Relaxed crystal structures

BaUSi2O8 (Cmcm), relaxed in r2SCAN:
{"group": "Cmcm", "cell": {"a": 5.693, "b": 16.42, "c": 7.656}, "sites": [["Ba", "4c", 0, 0.2901, 0.25], ["U", "4c", 0, 0.6216, 0.25], ["Si", "8f", 0, 0.0957, 0.5409], ["O", "4a", 0, 0, 0], ["O", "4c", 0, 0.5115, 0.25], ["O", "4c", 0, 0.733, 0.25], ["O", "4c", 0, 0.8935, 0.25], ["O", "16h", 0.2307, 0.1405, 0.0365]]}

Ba4CuTa3O12 (Cm), relaxed in r2SCAN:
{"group": "Cm", "cell": {"a": 10.158, "b": 5.811, "c": 10.375, "beta": 110.04}, "sites": [["Cu", "2a", 0.916, 0, 0.988], ["Ta", "2a", 0.497, 0, 0.4987], ["Ta", "2a", 0.079, 0, 0.2516], ["Ta", "2a", 0.9176, 0, 0.7431], ["Ba", "2a", 0.3468, 0, 0.1009], ["Ba", "2a", 0.604, 0, 0.909], ["Ba", "2a", 0.7803, 0, 0.3631], ["Ba", "2a", 0.207, 0, 0.6337], ["O", "2a", 0.8755, 0, 0.154], ["O", "2a", 0.108, 0, 0.8485], ["O", "4b", 0.1137, 0.2406, 0.1457], ["O", "4b", 0.871, 0.2472, 0.8455], ["O", "2a", 0.2854, 0, 0.3803], ["O", "2a", 0.6951, 0, 0.6133], ["O", "4b", 0.0341, 0.2542, 0.383], ["O", "4b", 0.948, 0.2512, 0.6108]]}

Ba3SiO5 (I4/mcm), relaxed in r2SCAN:
{"group": "I4/mcm", "cell": {"a": 7.298, "c": 11.274}, "sites": [["Ba", "4a", 0, 0, 0.25], ["Ba", "8h", 0.6825, 0.1825, 0], ["Si", "4b", 0, 0.5, 0.25], ["O", "4c", 0, 0, 0], ["O", "16l", 0.1272, 0.6272, 0.1627]]}

Ba3Sr2Nb4O15 (P-3m1), relaxed in r2SCAN:
{"group": "P-3m1", "cell": {"a": 5.75, "c": 11.749}, "sites": [["Ba", "1a", 0, 0, 0], ["Sr", "2d", "1/3", "2/3", 0.783], ["Ba", "2d", "1/3", "2/3", 0.4282], ["Nb", "2c", 0, 0, 0.3146], ["Nb", "2d", "1/3", "2/3", 0.1043], ["O", "3e", 0.5, 0, 0], ["O", "6i", 0.1686, 0.8314, 0.1922], ["O", "6i", 0.1664, 0.8336, 0.6158]]}

BaB4O7 (P21212), relaxed in r2SCAN:
{"group": "P2_12_12", "cell": {"a": 11.01, "b": 4.293, "c": 4.5}, "sites": [["Ba", "2b", 0, 0.5, 0.2937], ["B", "4c", 0.3766, 0.5689, 0.1712], ["B", "4c", 0.2506, 0.5368, 0.6785], ["O", "2a", 0, 0, 0.7335], ["O", "4c", 0.3558, 0.4935, 0.862], ["O", "4c", 0.358, 0.8988, 0.2239], ["O", "4c", 0.2191, 0.8929, 0.6267]]}

Ba5Ta2Nb2O15 (P-3m1), relaxed in r2SCAN:
{"group": "P-3m1", "cell": {"a": 5.803, "c": 11.845}, "sites": [["Ba", "1a", 0, 0, 0], ["Ba", "2d", "1/3", "2/3", 0.7899], ["Ba", "2d", "1/3", "2/3", 0.4321], ["Ta", "2c", 0, 0, 0.3142], ["Nb", "2d", "1/3", "2/3", 0.1046], ["O", "3e", 0.5, 0, 0], ["O", "6i", 0.1687, 0.8313, 0.1911], ["O", "6i", 0.1635, 0.8365, 0.614]]}

Ba5Ta2Sb2O15 (P-3m1), relaxed in r2SCAN:
{"group": "P-3m1", "cell": {"a": 5.795, "c": 11.86}, "sites": [["Ba", "1a", 0, 0, 0], ["Ba", "2d", "1/3", "2/3", 0.7869], ["Ba", "2d", "1/3", "2/3", 0.4311], ["Ta", "2c", 0, 0, 0.3131], ["Sb", "2d", "1/3", "2/3", 0.1023], ["O", "3e", 0.5, 0, 0], ["O", "6i", 0.1682, 0.8318, 0.1903], ["O", "6i", 0.1626, 0.8374, 0.6137]]}
